Relaxed crystal structures

CaInSb (Cmcm), relaxed in r2SCAN+rVV10:
{"group": "Cmcm", "cell": {"a": 4.26, "b": 17.456, "c": 4.955}, "sites": [["Ca", "4c", 0, 0.1674, 0.25], ["In", "4c", 0, 0.9627, 0.25], ["Sb", "4c", 0, 0.349, 0.25]]}

Ba2In2Sb3 (C2/m), relaxed in r2SCAN+rVV10:
{"group": "C2/m", "cell": {"a": 17.499, "b": 4.794, "c": 14.598, "beta": 125.67}, "sites": [["Ba", "4i", 0.1003, 0, 0.4619], ["Ba", "4i", 0.2387, 0, 0.8405], ["In", "4i", 0.0981, 0, 0.1664], ["In", "4i", 0.4499, 0, 0.191], ["Sb", "4i", 0.1057, 0, 0.9553], ["Sb", "4i", 0.3463, 0, 0.6881], ["Sb", "4i", 0.4143, 0, 0.3562]]}

Er5In2Sb2 (Cmce), relaxed in r2SCAN+rVV10:
{"group": "Cmce", "cell": {"a": 15.33, "b": 7.98, "c": 7.981}, "sites": [["Er", "4a", 0, 0, 0], ["Er", "16g", 0.1364, 0.1692, 0.3336], ["In", "8f", 0, 0.1294, 0.6287], ["Sb", "8d", 0.2038, 0, 0]]}

CeInSb2 (C2221), relaxed in r2SCAN+rVV10:
{"group": "C222_1", "cell": {"a": 4.431, "b": 23.215, "c": 4.441}, "sites": [["Ce", "4b", 0, 0.1416, 0.25], ["In", "4a", 0.2042, 0, 0], ["Sb", "4b", 0, 0.3987, 0.25], ["Sb", "4b", 0, 0.7501, 0.25]]}

InGa2Sb3 (Cc), relaxed in r2SCAN+rVV10:
{"group": "Cc", "cell": {"a": 7.64, "b": 13.249, "c": 7.629, "beta": 109.3}, "sites": [["In", "4a", 0, 0.0855, 0], ["Ga", "4a", 0.0002, 0.4168, -0.0002], ["Ga", "4a", 0.4995, 0.246, 0.9993], ["Sb", "4a", 0.3652, 0.4079, 0.1119], ["Sb", "4a", 0.3684, 0.2412, 0.6294], ["Sb", "4a", 0.3898, 0.0817, 0.1312]]}

InGaSb2 (P-4m2), relaxed in r2SCAN+rVV10:
{"group": "P-4m2", "cell": {"a": 4.455, "c": 6.346}, "sites": [["In", "1a", 0, 0, 0], ["Ga", "1c", 0.5, 0.5, 0.5], ["Sb", "2g", 0, 0.5, 0.2674]]}
